Relaxed structures: Si0.125Ge0.875/Si0.59375Ge0.40625 on Si0.25Ge0.75(001)

Each layer is strained to the substrate's lattice, and an alloy is one quasirandom cell.

A superlattice of the two layers (Ge59Si37), relaxed in r2SCAN:
96
Lattice="7.9139 0 0 0 7.9139 0 0 0 33.2638" pbc="T T T"
Si 0.029 0.006 0.684
Ge 3.926 0.021 0.709
Ge 3.954 3.938 0.679
Ge 0.002 3.952 0.665
Si 1.949 0.004 2.078
Ge 5.965 0.011 2.07
Ge 5.936 3.948 2.094
Ge 1.976 3.955 2.099
Ge 1.996 1.947 3.499
Ge 5.916 1.973 3.524
Ge 5.943 5.942 3.493
Ge 1.968 5.967 3.48
Ge 0.004 1.976 4.919
Si 3.951 1.971 4.902
Ge 0.002 5.94 4.926
Ge 3.953 5.945 4.902
Ge 3.957 0.029 6.307
Ge 7.913 0.008 6.347
Ge 3.953 3.93 6.302
Ge 0.004 3.951 6.341
Ge 1.989 0.01 7.749
Ge 5.924 0.011 7.75
Ge 1.984 3.948 7.756
Ge 5.929 3.948 7.757
Ge 2.003 1.974 9.193
Ge 5.911 1.97 9.199
Ge 1.98 5.941 9.162
Ge 5.935 5.945 9.169
Ge 0.004 1.946 10.606
Si 3.954 1.974 10.581
Ge 3.953 5.941 10.581
Ge 0.005 5.969 10.608
Si 0.026 0.007 12.024
Ge 3.93 0.029 11.986
Ge 3.957 3.929 11.963
Ge -0.001 3.951 11.997
Si 1.967 0.012 13.38
Ge 5.949 0.01 13.383
Ge 1.989 3.945 13.4
Ge 5.924 3.948 13.403
Ge 2.008 1.947 14.813
Ge 5.905 1.975 14.835
Ge 5.927 5.94 14.803
Ge 1.985 5.967 14.769
Ge 0.003 1.972 16.212
Si 3.953 1.989 16.234
Ge 0.01 5.942 16.201
Ge 3.946 5.924 16.224
Ge 3.956 0.024 17.63
Si 3.948 3.934 17.589
Ge 0.009 3.958 17.622
Ge 0 7.913 17.641
Si 5.903 3.974 18.943
Si 1.979 0.006 19.006
Si 2.012 3.949 18.967
Si 5.935 7.896 19.002
Si 1.984 1.987 20.32
Ge 5.928 1.996 20.337
Si 1.97 5.925 20.289
Si 5.943 5.917 20.306
Si 0.011 5.897 21.625
Si 0.035 2.013 21.668
Si 3.92 1.984 21.688
Ge 3.945 5.928 21.676
Si 3.942 0.027 23.012
Si 3.919 3.929 23.034
Si 0.04 3.966 23.008
Ge 0.015 7.901 22.985
Ge 5.94 3.951 24.342
Ge 5.908 0.003 24.373
Si 1.976 3.956 24.396
Ge 2.007 7.913 24.428
Si 1.959 2.014 25.767
Ge 5.959 1.989 25.788
Si 2.013 5.898 25.761
Ge 5.899 5.922 25.781
Si 0.032 1.986 27.129
Ge 0.035 5.928 27.121
Ge 3.926 2.018 27.166
Si 3.921 5.895 27.158
Ge 0.02 0.027 28.514
Ge 0.011 3.93 28.532
Ge 3.938 7.881 28.527
Si 3.946 3.988 28.561
Si 1.973 0.002 29.915
Si 1.991 3.957 29.912
Si 5.924 3.98 29.882
Si 5.942 7.892 29.864
Si 1.983 1.976 31.24
Ge 5.93 1.967 31.232
Si 1.943 5.939 31.222
Si 5.972 5.947 31.212
Ge 3.956 5.946 32.546
Si 0.027 1.951 32.586
Si 3.93 1.971 32.582
Si 0.003 5.964 32.585
